Relaxed point defects in MgSnP2 (I-42d)

Each is one defect in a periodic cell, named by the atoms that it adds and removes. Nearby atoms may have rearranged, and its site needn't be the most stable one. Unless it was free, the lattice is the bulk crystal's, which may come from another functional.

One P vacancy (Mg12P23Sn12, charge +3), relaxed in r2SCAN:
47
Lattice="2.9494 -8.8481 -5.7501 2.9494 8.8481 -5.7501 8.8481 -2.9494 5.7501" pbc="T T T"
Mg 5.906 -2.977 -8.715
Mg 5.619 3.215 -8.368
Sn 9.115 -0.377 -8.254
P 4.346 -4.417 -7.224
P 4.442 1.386 -7.206
P 7.313 -1.551 -7.122
Sn 6.163 -5.552 -6.095
Mg 8.904 -3.021 -5.668
Sn 5.911 0.022 -5.699
Sn 11.836 -0.007 -5.678
Mg 8.85 2.958 -5.727
Sn 5.871 5.871 -5.745
P 13.216 -4.454 -4.289
P 10.36 -1.473 -4.292
P 4.432 -1.448 -4.323
P 7.403 1.46 -4.312
P 4.46 4.376 -4.332
P 7.308 -4.464 -4.237
Mg 8.881 -5.977 -2.892
Sn 11.766 -2.979 -2.871
Sn 5.859 -2.882 -2.87
Mg 2.923 0.027 -2.92
Sn 5.976 2.96 -2.921
Mg 8.875 -0.002 -2.849
P 10.311 -10.25 -1.452
P 10.263 -4.407 -1.469
P 4.433 1.511 -1.499
P 10.366 1.502 -1.451
P 7.389 -7.408 -1.391
P 4.456 -4.386 -1.421
P 1.518 -1.478 -1.444
P 7.352 -1.468 -1.445
P 7.393 4.407 -1.436
Mg 11.518 5.653 -0.25
Mg 11.78 -5.805 -0.025
Sn 8.812 -2.945 -0.033
Mg 11.805 -0.034 -0.033
Mg 5.92 0.056 -0.02
Sn 8.859 2.915 -0.028
P 10.314 -7.294 1.403
P 7.384 -4.4 1.431
P 10.298 -1.492 1.38
P 4.381 -1.433 1.386
P 7.414 1.463 1.413
Sn 8.855 -0.044 2.793
Sn 8.837 -5.857 2.864
Mg 5.905 -2.941 2.863

One P vacancy (Mg12P23Sn12, charge -3), loosely relaxed in r2SCAN:
47
Lattice="2.9494 -8.8481 -5.7501 2.9494 8.8481 -5.7501 8.8481 -2.9494 5.7501" pbc="T T T"
Mg 5.922 -2.914 -8.683
Sn 8.378 0.253 -8.704
P 4.421 -4.364 -7.301
P 4.515 1.405 -7.22
P 7.362 -1.53 -7.126
Mg 3 2.947 -5.831
Mg 8.876 -2.972 -5.724
Sn 5.895 -0.094 -5.713
Sn 5.601 -5.992 -5.639
Mg 3.11 -8.583 -5.504
P 7.323 -4.433 -4.356
P 13.296 -4.369 -4.401
P 4.467 4.416 -4.366
P 10.415 -1.493 -4.315
P 7.358 1.458 -4.329
P 4.394 -1.503 -4.247
Mg 3.217 -6.221 -3.061
Mg 8.745 -5.94 -2.861
Sn 5.926 -2.998 -2.878
Sn 11.837 -2.992 -2.884
Mg 8.879 -0.011 -2.897
Sn 5.882 2.936 -2.879
Mg 2.937 0.045 -2.825
P 10.431 -10.37 -1.473
P 7.37 -7.551 -1.463
P 4.455 -4.502 -1.472
P 10.355 1.531 -1.476
P 7.397 4.413 -1.484
P 10.303 -4.421 -1.441
P 7.34 -1.465 -1.421
P 4.364 1.584 -1.406
P 1.452 -1.359 -1.288
Sn 8.974 -8.847 -0.022
Mg 5.989 -5.981 -0.047
Mg 11.797 -5.949 -0.005
Sn 2.987 -2.934 -0.034
Sn 8.839 -2.937 -0.011
Mg 5.766 0.008 0.01
Sn 8.85 2.953 -0.013
P 7.39 -4.413 1.428
P 10.321 -1.443 1.386
P 7.334 1.47 1.403
P 10.47 -7.481 1.542
P 4.204 -1.35 1.501
Mg 5.859 -2.852 2.822
Sn 8.839 0.043 2.837
Sn 8.964 -5.832 2.898

One P vacancy (Mg12P23Sn12, charge +1), relaxed in r2SCAN:
47
Lattice="2.9494 -8.8481 -5.7501 2.9494 8.8481 -5.7501 8.8481 -2.9494 5.7501" pbc="T T T"
Mg 5.934 -3.028 -8.524
Mg 5.681 3.175 -8.482
P 7.394 -1.316 -7.31
P 4.422 1.452 -7.214
P 4.468 -4.584 -7.067
Mg 8.839 -2.904 -5.852
Mg 2.996 -2.946 -5.792
Sn 5.925 0.026 -5.77
Mg 2.951 2.945 -5.748
Mg 8.849 2.955 -5.739
Sn 5.907 5.883 -5.727
Sn 5.906 -6.102 -5.571
P 7.349 -4.41 -4.365
P 10.329 -1.473 -4.35
P 4.477 -1.469 -4.35
P 7.345 1.492 -4.299
P 4.451 4.403 -4.294
P 13.239 -4.507 -4.222
Sn 5.899 -8.66 -3.054
Mg 8.883 -5.847 -2.908
Sn 5.933 -2.93 -2.904
Sn 11.777 -2.937 -2.898
Mg 2.988 -0.001 -2.898
Mg 8.859 0.01 -2.893
Mg 8.826 5.918 -2.863
Sn 5.888 2.935 -2.832
P 7.374 -7.327 -1.486
P 4.453 -4.39 -1.457
P 7.421 -1.508 -1.46
P 10.321 -10.29 -1.42
P 10.349 -4.396 -1.444
P 1.517 -1.503 -1.446
P 4.442 1.432 -1.397
P 10.336 1.494 -1.441
P 7.389 4.389 -1.424
Mg 11.58 5.653 -0.156
Sn 8.802 -8.838 -0.042
Sn 8.867 -2.956 -0.006
Mg 5.959 -0.043 -0.015
Sn 8.842 2.91 0.012
P 10.26 -7.32 1.359
P 7.382 -4.391 1.44
P 10.318 -1.49 1.435
P 4.394 -1.446 1.421
P 7.413 1.443 1.466
Sn 8.825 -5.874 2.87
Sn 8.891 -0.023 2.892

One P vacancy (Mg12P23Sn12, charge -1), loosely relaxed in r2SCAN:
47
Lattice="2.9494 -8.8481 -5.7501 2.9494 8.8481 -5.7501 8.8481 -2.9494 5.7501" pbc="T T T"
Mg 5.965 -2.908 -8.641
Sn 8.543 0.143 -8.642
Mg 5.93 2.941 -8.558
P 4.412 -4.341 -7.308
P 4.485 1.398 -7.184
P 7.417 -1.55 -7.078
Mg 3.103 -8.715 -5.775
Sn 5.502 -6.088 -5.771
Sn 11.779 -0.024 -5.76
Mg 3.008 2.941 -5.76
Mg 8.81 -3.1 -5.676
Sn 5.932 -0.093 -5.716
P 7.172 -4.583 -4.379
P 13.355 -4.332 -4.362
P 4.412 -1.499 -4.293
P 10.346 -1.526 -4.303
P 7.357 1.459 -4.305
P 4.491 4.422 -4.322
Mg 8.765 -5.923 -2.92
Sn 5.915 -2.996 -2.91
Sn 11.826 -2.972 -2.882
Mg 2.981 0.045 -2.885
Mg 8.856 -0.013 -2.874
Sn 5.906 2.935 -2.845
P 7.37 -7.456 -1.457
P 10.285 -4.41 -1.481
P 10.377 1.494 -1.455
P 7.422 4.421 -1.451
P 10.391 -10.258 -1.442
P 4.479 -4.43 -1.413
P 1.555 -1.483 -1.41
P 7.34 -1.493 -1.442
P 4.37 1.554 -1.428
Mg 11.791 -5.899 -0.058
Mg 5.971 -5.95 0.014
Sn 3.026 -2.942 0.04
Sn 8.85 -2.93 -0.019
Mg 5.815 0.024 -0.025
Sn 8.923 2.99 -0.031
P 7.393 1.529 1.35
P 10.354 -7.418 1.432
P 10.297 -1.444 1.417
P 7.429 -4.415 1.458
P 4.331 -1.379 1.505
Sn 8.841 0.099 2.819
Sn 8.918 -5.885 2.888
Mg 5.904 -2.877 2.869

One P vacancy (Mg12P23Sn12, charge -2, atomic moments summing to 0.4 μB), loosely relaxed in r2SCAN:
47
Lattice="2.9494 -8.8481 -5.7501 2.9494 8.8481 -5.7501 8.8481 -2.9494 5.7501" pbc="T T T"
Mg 5.935 -2.906 -8.669
Sn 8.486 0.201 -8.657
P 4.415 -4.346 -7.299
P 4.511 1.412 -7.215
P 7.387 -1.539 -7.107
Mg 3.006 2.942 -5.806
Sn 5.557 -6.015 -5.681
Mg 8.851 -3.026 -5.706
Sn 5.905 -0.091 -5.72
Mg 3.104 -8.63 -5.601
P 7.263 -4.489 -4.362
P 13.312 -4.357 -4.388
P 4.402 -1.497 -4.267
P 10.378 -1.508 -4.304
P 7.351 1.458 -4.322
P 4.469 4.419 -4.347
Mg 3.172 -6.168 -3.033
Mg 8.762 -5.923 -2.885
Sn 5.921 -2.991 -2.891
Sn 11.837 -2.979 -2.882
Mg 8.858 -0.013 -2.89
Sn 5.881 2.93 -2.868
Mg 2.956 0.044 -2.849
P 10.406 -10.3 -1.452
P 4.451 -4.489 -1.482
P 10.296 -4.406 -1.457
P 10.356 1.508 -1.468
P 7.401 4.409 -1.475
P 7.385 -7.493 -1.44
P 7.338 -1.478 -1.422
P 4.355 1.576 -1.407
P 1.496 -1.428 -1.346
Sn 8.907 -8.854 0.009
Mg 5.969 -5.953 -0.016
Mg 11.79 -5.918 -0.026
Sn 3.005 -2.962 -0.013
Sn 8.848 -2.929 -0.009
Mg 5.786 0.021 -0.004
Sn 8.875 2.968 -0.023
P 7.412 -4.414 1.446
P 10.315 -1.44 1.404
P 7.358 1.498 1.381
P 10.421 -7.444 1.507
P 4.263 -1.379 1.488
Sn 8.844 0.075 2.829
Sn 8.93 -5.864 2.899
Mg 5.879 -2.865 2.852

One Mg vacancy (Mg11P24Sn12, charge -2), relaxed in r2SCAN:
47
Lattice="2.9494 -8.8481 -5.7501 2.9494 8.8481 -5.7501 8.8481 -2.9494 5.7501" pbc="T T T"
Mg 5.861 -2.884 -8.717
P 4.45 -4.43 -7.221
P 7.373 -1.441 -7.222
P 4.411 1.446 -7.213
Mg 8.859 -2.929 -5.778
Sn 5.883 -0.008 -5.769
Sn 5.848 -5.922 -5.713
P 4.368 -7.506 -4.474
P 13.335 -4.296 -4.459
P 7.358 -4.406 -4.334
P 4.424 -1.465 -4.289
P 10.358 -1.468 -4.317
P 7.339 1.468 -4.312
P 4.46 4.426 -4.325
Mg 2.991 -5.983 -2.973
Sn 5.871 -8.787 -2.941
Mg 8.839 -5.901 -2.881
Sn 5.893 -2.967 -2.874
Sn 11.831 -3.013 -2.936
Mg 8.858 -0.003 -2.877
Sn 5.892 2.954 -2.863
Mg 2.869 -0.038 -2.79
P 4.424 -4.448 -1.457
P 7.371 -7.397 -1.436
P 10.317 -4.401 -1.434
P 7.37 -1.503 -1.425
P 4.41 1.502 -1.427
P 10.315 1.505 -1.436
P 7.393 4.394 -1.434
P 10.457 -10.384 -1.295
P 1.369 -1.429 -1.281
Sn 8.891 -8.889 -0.061
Sn 2.939 -2.929 -0.054
Mg 5.919 -5.9 0.015
Mg 11.798 -5.922 -0.006
Sn 8.85 -2.96 0.031
Mg 5.874 -0.009 0.021
Mg 11.791 -0.005 -0.004
Sn 8.89 2.983 0.057
P 10.295 -7.393 1.433
P 7.393 1.472 1.433
P 7.411 -4.441 1.485
P 4.406 -1.509 1.468
P 10.291 -1.461 1.466
Sn 8.933 -5.882 2.938
Sn 8.784 -0.024 2.935
Mg 5.975 -2.904 2.955

One Mg vacancy (Mg11P24Sn12, charge -1, atomic moments summing to 0.5 μB), relaxed in r2SCAN:
47
Lattice="2.9494 -8.8481 -5.7501 2.9494 8.8481 -5.7501 8.8481 -2.9494 5.7501" pbc="T T T"
Mg 5.882 -2.867 -8.732
P 4.476 -4.405 -7.207
P 7.365 -1.434 -7.223
P 4.408 1.448 -7.21
Mg 2.953 -2.958 -5.752
Mg 8.85 -2.928 -5.781
Sn 5.876 -0.006 -5.763
Sn 5.878 -5.908 -5.706
Sn 11.795 0.002 -5.738
Mg 8.868 2.936 -5.739
P 4.365 -7.477 -4.489
P 13.323 -4.272 -4.491
P 7.368 -4.398 -4.322
P 4.427 -1.468 -4.285
P 10.337 -1.474 -4.304
P 7.339 1.466 -4.318
P 4.459 4.425 -4.32
Mg 2.989 -5.982 -2.952
Sn 5.852 -8.795 -2.946
Mg 8.853 -5.893 -2.881
Sn 5.892 -2.967 -2.868
Sn 11.827 -3 -2.928
Mg 8.84 0.001 -2.869
Sn 5.886 2.936 -2.869
Mg 2.889 -0.038 -2.786
Mg 8.876 5.838 -2.838
P 7.379 -7.405 -1.46
P 4.428 -4.452 -1.455
P 10.332 -10.324 -1.393
P 10.324 -4.399 -1.435
P 7.368 -1.505 -1.421
P 4.415 1.5 -1.416
P 10.317 1.498 -1.439
P 7.369 4.365 -1.415
P 1.384 -1.436 -1.281
Sn 8.853 -2.957 0.022
Sn 2.948 -2.946 -0.035
Mg 5.884 -0.013 0.024
Mg 11.797 0 -0.007
Sn 8.891 2.962 0.051
P 10.314 -7.386 1.447
P 7.433 -4.464 1.466
P 4.407 -1.501 1.475
P 10.314 -1.477 1.463
P 7.402 1.452 1.458
Sn 8.934 -5.886 2.946
Sn 8.872 -0.001 2.925

One Sn vacancy (Mg12P24Sn11, charge -4), relaxed in r2SCAN:
47
Lattice="2.9494 -8.8481 -5.7501 2.9494 8.8481 -5.7501 8.8481 -2.9494 5.7501" pbc="T T T"
Mg 5.913 -0.009 -11.459
Sn 8.814 -0.156 -8.562
Mg 6.006 -2.821 -8.521
Mg 5.804 2.821 -8.5
P 4.433 -4.428 -7.187
P 7.276 -1.259 -7.056
P 4.479 1.319 -7.021
Sn 5.904 -5.931 -5.753
Mg 8.715 -2.862 -5.833
Mg 3.022 2.917 -5.824
Mg 3.014 -2.866 -5.673
Sn 11.759 0.001 -5.73
Mg 8.779 2.819 -5.655
Sn 5.912 5.852 -5.747
P 4.615 -1.406 -4.462
P 7.164 1.373 -4.445
P 4.471 -7.395 -4.271
P 7.328 -4.43 -4.307
P 10.27 -1.469 -4.341
P 4.429 4.446 -4.274
P 13.231 -4.384 -4.247
Mg 3.076 -0.102 -3.003
Mg 8.731 0.104 -2.995
Sn 6.028 2.916 -2.96
Mg 8.844 -5.89 -2.889
Sn 5.745 -2.935 -2.95
Sn 11.818 2.926 -2.866
Mg 8.841 5.882 -2.882
Sn 11.832 -2.769 -2.795
P 7.382 -7.409 -1.47
P 10.334 -4.392 -1.468
P 7.374 -1.538 -1.507
P 4.435 1.516 -1.494
P 10.325 -10.302 -1.428
P 4.43 -4.483 -1.399
P 1.502 -1.483 -1.442
P 10.302 1.496 -1.429
P 7.349 4.459 -1.384
Mg 5.925 0.001 -0.091
Sn 8.84 -2.955 -0.033
Sn 8.874 3.018 0
P 10.332 -7.391 1.434
P 7.404 -4.453 1.431
P 4.466 -1.477 1.369
P 10.318 -1.484 1.425
P 7.414 1.478 1.41
Sn 8.874 -0.005 2.87

One Sn vacancy (Mg12P24Sn11, charge -3, atomic moments summing to 0.5 μB), relaxed in r2SCAN:
47
Lattice="2.9494 -8.8481 -5.7501 2.9494 8.8481 -5.7501 8.8481 -2.9494 5.7501" pbc="T T T"
Mg 5.915 -0.001 -11.483
Mg 5.954 -2.859 -8.556
Sn 8.802 -0.102 -8.59
Mg 5.914 2.873 -8.577
P 4.423 -4.43 -7.185
P 7.205 -1.238 -7.108
P 4.514 1.358 -7.142
Sn 5.932 -5.91 -5.78
Mg 8.688 -2.824 -5.778
Mg 3.01 -2.892 -5.651
Sn 11.768 -0.003 -5.74
Mg 3.035 2.889 -5.727
Sn 5.909 5.851 -5.749
Mg 8.793 2.837 -5.645
P 4.591 -1.412 -4.456
P 7.182 1.397 -4.437
P 4.492 -7.381 -4.323
P 7.32 -4.413 -4.297
P 13.24 -4.413 -4.296
P 10.293 -1.453 -4.305
P 4.453 4.44 -4.257
Mg 3.072 -0.115 -2.979
Mg 8.722 0.107 -2.967
Mg 8.84 -5.889 -2.891
Sn 5.744 -2.914 -2.943
Sn 6.04 2.916 -2.937
Sn 11.812 2.926 -2.855
Mg 8.839 5.882 -2.877
Sn 11.822 -2.876 -2.848
P 7.375 -7.404 -1.461
P 7.363 -1.532 -1.49
P 4.446 1.509 -1.493
P 10.326 -10.3 -1.438
P 4.451 -4.466 -1.39
P 10.335 -4.412 -1.448
P 1.498 -1.492 -1.435
P 10.326 1.463 -1.418
P 7.333 4.482 -1.369
Mg 5.91 -0.004 -0.065
Sn 8.835 -2.953 -0.032
Sn 8.853 2.989 -0.017
P 10.314 -7.402 1.45
P 7.408 -4.449 1.441
P 4.436 -1.481 1.397
P 10.314 -1.511 1.444
P 7.409 1.473 1.42
Sn 8.878 -0.006 2.868

One interstitial P atom (Mg12P25Sn12, charge +1), loosely relaxed in r2SCAN:
49
Lattice="2.9494 -8.8481 -5.7501 2.9494 8.8481 -5.7501 8.8481 -2.9494 5.7501" pbc="T T T"
Mg 5.839 -2.869 -8.478
P 4.412 -4.452 -7.153
P 7.421 -1.432 -7.191
P 4.491 1.46 -7.198
Mg 2.956 -2.913 -5.764
Sn 5.891 -5.906 -5.739
Mg 8.857 -2.912 -5.73
Sn 5.96 -0.005 -5.745
P 4.495 4.535 -4.406
P 4.444 -7.389 -4.32
P 7.373 -4.424 -4.342
P 13.202 -4.378 -4.294
P 4.485 -1.466 -4.337
P 10.326 -1.392 -4.292
P 7.412 1.47 -4.28
Sn 5.924 -8.836 -2.903
Mg 2.968 -5.874 -2.917
Mg 8.835 -5.872 -2.859
Sn 5.936 -2.947 -2.914
Sn 11.75 -2.88 -2.859
Mg 2.963 -0.041 -2.89
Sn 5.866 2.857 -2.887
Mg 8.863 -0.013 -2.787
P 7.373 -7.384 -1.453
P 4.459 -4.399 -1.492
P 1.489 -1.472 -1.455
P 7.293 4.44 -1.512
P 10.314 -10.295 -1.443
P 10.315 -4.375 -1.432
P 7.366 -1.499 -1.426
P 4.386 1.469 -1.433
P 10.414 1.612 -1.351
Sn 3.053 -2.878 -0.097
Sn 8.849 -8.829 -0.027
Mg 5.888 -5.908 -0.032
Sn 8.784 -2.999 -0.003
Mg 5.892 0.002 -0.012
Mg 11.756 -0.356 0.067
Sn 8.652 3.052 0.053
P 11.357 2.109 0.618
P 10.328 -7.365 1.389
P 7.351 -4.462 1.429
P 4.438 -1.461 1.434
P 10.202 -1.594 1.502
P 7.346 1.466 1.46
Sn 8.92 -5.857 2.796
Mg 5.915 -2.943 2.86
Sn 8.853 0.019 2.878
Mg 8.837 -2.953 5.735

One interstitial P atom (Mg12P25Sn12, charge +3), loosely relaxed in r2SCAN:
49
Lattice="2.9494 -8.8481 -5.7501 2.9494 8.8481 -5.7501 8.8481 -2.9494 5.7501" pbc="T T T"
P 6.649 0.566 -9.378
Mg 6.094 -2.822 -8.783
Sn 8.897 -0.168 -8.311
P 5.112 1.097 -7.815
P 4.56 -4.17 -7.356
P 7.51 -1.729 -6.984
Sn 5.943 -5.697 -5.974
Mg 2.994 -2.876 -5.809
Sn 6.08 -0.13 -5.726
Sn 11.854 0.1 -5.574
Mg 8.939 -3.179 -5.545
P 3.703 -6.51 -4.957
P 13.064 -4.73 -4.376
P 7.408 1.482 -4.361
P 4.53 4.394 -4.383
P 10.444 -1.523 -4.317
P 4.46 -1.434 -4.339
P 7.283 -4.56 -4.203
Sn 11.847 -3.082 -2.982
Mg 8.879 -0.041 -2.97
Mg 8.557 5.748 -2.988
Sn 5.925 -2.894 -2.902
Mg 2.962 0.019 -2.916
Sn 5.891 2.867 -2.918
Mg 8.896 -5.946 -2.826
Mg 2.788 -5.369 -2.806
P 7.379 -1.419 -1.489
P 10.307 1.48 -1.548
P 7.435 -7.415 -1.353
P 4.524 -4.324 -1.397
P 10.329 -4.338 -1.435
P 1.541 -1.459 -1.436
P 4.392 1.483 -1.449
P 7.324 4.27 -1.406
P 11.024 -9.925 -0.795
Mg 11.565 5.419 -0.066
Mg 5.969 -5.848 0.038
Sn 2.991 -2.927 -0.004
Sn 8.834 -2.852 -0.047
Mg 5.852 -0.032 -0.02
Sn 8.699 2.693 -0.047
Mg 11.668 0.221 0.083
P 10.174 -7.045 1.448
P 10.363 -1.461 1.388
P 7.362 -4.237 1.459
P 4.333 -1.383 1.47
P 7.316 1.302 1.517
Sn 8.741 -5.71 2.921
Sn 9.062 0.116 2.857

One interstitial P atom (Mg12P25Sn12, charge -1), loosely relaxed in r2SCAN:
49
Lattice="2.9494 -8.8481 -5.7501 2.9494 8.8481 -5.7501 8.8481 -2.9494 5.7501" pbc="T T T"
Mg 5.81 -2.972 -8.867
Sn 8.856 -0.069 -8.656
P 4.5 -4.467 -7.274
P 7.322 -1.509 -7.265
P 4.466 1.639 -6.996
Mg 3.068 -2.866 -5.943
Sn 5.872 -5.94 -5.753
Mg 8.792 -2.917 -5.756
Sn 5.96 0.012 -5.79
Mg 8.861 2.929 -5.724
Mg 2.981 3.04 -5.506
P 4.415 -7.512 -4.388
P 4.478 -1.452 -4.365
P 7.33 -4.437 -4.314
P 10.297 -1.414 -4.319
P 7.391 1.472 -4.277
P 4.617 4.445 -4.219
P 13.051 -4.138 -3.962
Mg 2.97 -5.95 -2.94
Sn 5.898 -2.928 -2.897
Mg 2.988 0.026 -2.929
Mg 8.847 0.028 -2.857
Sn 5.987 2.936 -2.805
Mg 8.878 5.804 -2.826
Mg 8.745 -5.847 -2.734
Sn 11.694 -2.637 -2.627
P 10.804 1.195 -1.798
P 4.476 -4.451 -1.489
P 1.596 -1.537 -1.521
P 10.343 -10.405 -1.405
P 7.322 -7.459 -1.402
P 10.261 -4.287 -1.377
P 7.356 -1.463 -1.424
P 4.438 1.489 -1.437
P 7.356 4.425 -1.336
P 10.784 2.495 -0.078
Sn 8.874 -8.901 -0.032
Sn 3.028 -2.995 -0.036
Mg 5.875 0.011 0.031
Mg 11.697 5.583 -0.018
Sn 8.767 -2.921 0.07
Sn 8.563 3.21 0.477
P 10.53 -7.422 1.161
P 4.468 -1.539 1.447
P 7.434 -4.496 1.478
P 10.244 -1.452 1.464
P 7.218 1.453 1.642
Sn 9.13 -5.987 2.651
Sn 8.809 -0.021 2.937

One interstitial P atom (Mg12P25Sn12, charge -3), loosely relaxed in r2SCAN:
49
Lattice="2.9494 -8.8481 -5.7501 2.9494 8.8481 -5.7501 8.8481 -2.9494 5.7501" pbc="T T T"
Sn 8.884 -0.068 -8.598
Mg 5.736 -2.621 -8.491
P 4.556 -4.519 -7.231
P 7.506 -1.51 -7.052
P 4.616 1.551 -7.009
Mg 3.117 -2.852 -5.991
Sn 5.779 5.912 -5.799
Sn 5.918 -6.009 -5.717
Sn 6.09 0.034 -5.652
Sn 11.807 -0.047 -5.749
Mg 2.961 2.839 -5.725
Mg 8.809 2.909 -5.679
Mg 9.003 -3.017 -5.588
P 3.753 4.88 -4.634
P 4.505 -1.453 -4.352
P 4.416 -7.553 -4.343
P 7.32 -4.456 -4.256
P 10.307 -1.318 -4.174
P 12.924 -4.355 -4.111
P 7.337 1.584 -4.145
P 10.128 -7.483 -4.002
Mg 3.003 -5.929 -2.934
Mg 3.115 0.152 -2.935
Sn 5.76 3.309 -2.925
Sn 5.877 -2.955 -2.839
Mg 8.835 -5.805 -2.718
Sn 11.866 -2.713 -2.727
Mg 8.849 0.207 -2.701
Mg 8.868 5.71 -2.732
P 11.046 1.274 -1.916
P 1.643 -1.349 -1.597
P 7.344 -7.408 -1.384
P 4.388 -4.42 -1.402
P 10.323 -4.233 -1.378
P 7.343 -1.468 -1.417
P 4.549 1.537 -1.393
P 10.342 -10.426 -1.346
P 7.428 4.296 -1.248
Sn 8.371 2.08 -0.417
P 10.859 2.694 -0.234
Mg 11.641 5.517 0.047
Sn 8.778 -2.915 0.05
Mg 5.832 -0.075 0.133
P 10.602 -7.416 1.102
P 7.456 -4.491 1.463
P 4.381 -1.652 1.506
P 10.237 -1.43 1.456
Sn 9.291 -5.864 2.565
Sn 8.798 -0.029 2.984

One interstitial P atom (Mg12P25Sn12, charge +2, atomic moments summing to 0.5 μB), loosely relaxed in r2SCAN:
49
Lattice="2.9494 -8.8481 -5.7501 2.9494 8.8481 -5.7501 8.8481 -2.9494 5.7501" pbc="T T T"
Mg 5.884 -2.797 -8.436
P 4.576 1.384 -7.263
P 4.425 -4.431 -7.188
P 7.476 -1.406 -7.165
Mg 2.967 -2.925 -5.754
Sn 5.88 -5.88 -5.738
Mg 8.86 -2.902 -5.683
Sn 5.987 -0.022 -5.714
P 4.435 4.501 -4.463
P 13.209 -4.432 -4.385
P 4.444 -7.371 -4.329
P 7.359 -4.417 -4.326
P 4.484 -1.466 -4.33
P 10.38 -1.421 -4.265
P 7.392 1.5 -4.25
Sn 5.933 -8.799 -2.904
Mg 2.993 -5.855 -2.926
Mg 8.827 -5.877 -2.864
Sn 5.927 -2.941 -2.896
Sn 11.795 -2.949 -2.856
Mg 2.975 -0.014 -2.911
Mg 8.88 -0.024 -2.78
Sn 5.834 2.866 -2.849
P 10.31 -10.263 -1.462
P 4.443 -4.386 -1.468
P 1.483 -1.421 -1.463
P 7.261 4.497 -1.543
P 7.372 -7.366 -1.433
P 10.33 -4.407 -1.436
P 7.378 -1.508 -1.419
P 4.369 1.481 -1.42
P 10.454 1.654 -1.275
Sn 3.01 -2.85 -0.125
Mg 11.809 -0.47 -0.063
Mg 11.784 -11.752 -0.035
Sn 8.852 -8.817 -0.018
Mg 5.878 -5.896 -0.017
Sn 8.803 -3.013 -0.009
Mg 5.88 -0.021 -0.02
Sn 8.585 3.065 -0.009
P 11.173 1.861 0.824
P 10.326 -7.359 1.413
P 7.357 -4.461 1.442
P 4.395 -1.468 1.428
P 7.332 1.468 1.436
P 10.221 -1.574 1.466
Sn 8.944 -5.826 2.808
Mg 5.921 -2.913 2.836
Sn 8.858 0.033 2.852

One interstitial P atom (Mg12P25Sn12, charge -2, atomic moments summing to 0.5 μB), loosely relaxed in r2SCAN:
49
Lattice="2.9494 -8.8481 -5.7501 2.9494 8.8481 -5.7501 8.8481 -2.9494 5.7501" pbc="T T T"
Mg 5.832 -2.791 -8.351
P 4.49 -4.579 -7.187
P 7.537 -1.487 -7.07
P 4.602 1.593 -6.986
Mg 3.072 -2.907 -5.93
Sn 11.827 -0.083 -5.784
Sn 5.802 5.887 -5.824
Sn 5.922 -6.056 -5.728
Mg 8.979 -3.023 -5.669
Sn 6.079 0.019 -5.691
Mg 2.932 2.865 -5.714
Mg 8.807 2.889 -5.721
P 3.639 4.983 -4.707
P 4.425 -7.591 -4.375
P 4.533 -1.495 -4.399
P 7.354 -4.49 -4.307
P 10.319 -1.375 -4.232
P 7.312 1.574 -4.189
P 13.231 -4.107 -3.803
Mg 3.031 -5.975 -2.961
Mg 3.106 0.075 -2.992
Sn 5.708 3.24 -2.965
Sn 5.964 -8.938 -2.899
Sn 5.904 -2.994 -2.892
Mg 8.811 -5.911 -2.771
Mg 8.776 0.105 -2.848
Mg 8.834 5.737 -2.803
Sn 11.763 -2.624 -2.601
P 10.753 1.285 -1.829
P 1.643 -1.442 -1.682
P 4.425 -4.451 -1.462
P 10.333 -10.492 -1.366
P 7.347 -7.444 -1.394
P 10.308 -4.315 -1.406
P 7.37 -1.508 -1.449
P 4.501 1.488 -1.446
P 7.403 4.304 -1.334
P 10.838 2.798 -0.29
Sn 8.778 -2.969 0.033
Mg 5.874 -0.045 0.006
Mg 11.73 5.488 -0.047
Sn 8.596 3.255 0.671
P 10.538 -7.462 1.164
P 7.426 -4.517 1.433
P 4.44 -1.599 1.422
P 10.25 -1.49 1.426
P 7.271 1.306 1.655
Sn 9.158 -5.957 2.586
Sn 8.821 -0.124 2.975

One interstitial Sn atom (Mg12P24Sn13, charge +4), loosely relaxed in r2SCAN:
49
Lattice="2.9494 -8.8481 -5.7501 2.9494 8.8481 -5.7501 8.8481 -2.9494 5.7501" pbc="T T T"
Mg 5.914 -2.968 -8.666
Mg 5.857 2.972 -8.605
P 4.322 -4.357 -7.253
P 7.345 -1.445 -7.275
P 4.426 1.438 -7.19
Mg 8.831 -2.736 -5.79
Sn 5.909 -0.018 -5.818
Mg 2.962 8.821 -5.752
Sn 5.597 -5.844 -5.748
Sn 11.78 0.02 -5.692
Sn 8.848 -5.898 -5.621
P 7.271 -4.417 -4.39
P 7.397 1.421 -4.402
P 4.418 4.453 -4.407
P 4.372 -7.393 -4.276
P 13.282 -4.387 -4.275
P 4.515 -1.496 -4.328
P 10.356 -1.483 -4.29
Sn 5.908 2.938 -3.174
Sn 5.892 -8.83 -2.892
Sn 11.791 -2.941 -2.855
Mg 2.925 -0.094 -2.948
Mg 8.871 0.013 -2.91
Sn 5.853 -2.839 -2.725
Mg 8.857 -5.896 -2.612
P 10.422 1.441 -1.524
P 10.255 -10.336 -1.359
P 7.352 -7.436 -1.412
P 4.443 -4.42 -1.435
P 10.34 -4.355 -1.377
P 1.491 -1.472 -1.444
P 7.471 -1.492 -1.436
P 4.423 1.634 -1.421
P 7.363 4.259 -1.418
Sn 2.957 -2.935 -0.053
Mg 5.938 -5.881 -0.009
Mg 11.765 -5.872 0.046
Mg 5.906 -0.194 -0.01
Mg 11.806 -0.044 -0.034
Sn 9.154 2.895 -0.019
Sn 8.844 -2.964 0.077
P 10.312 -7.363 1.435
P 4.363 -1.49 1.448
P 7.483 1.47 1.361
P 7.373 -4.43 1.484
P 10.295 -1.432 1.469
Mg 5.921 -2.872 2.836
Sn 8.903 -5.878 2.852
Sn 8.849 -0.144 3.026
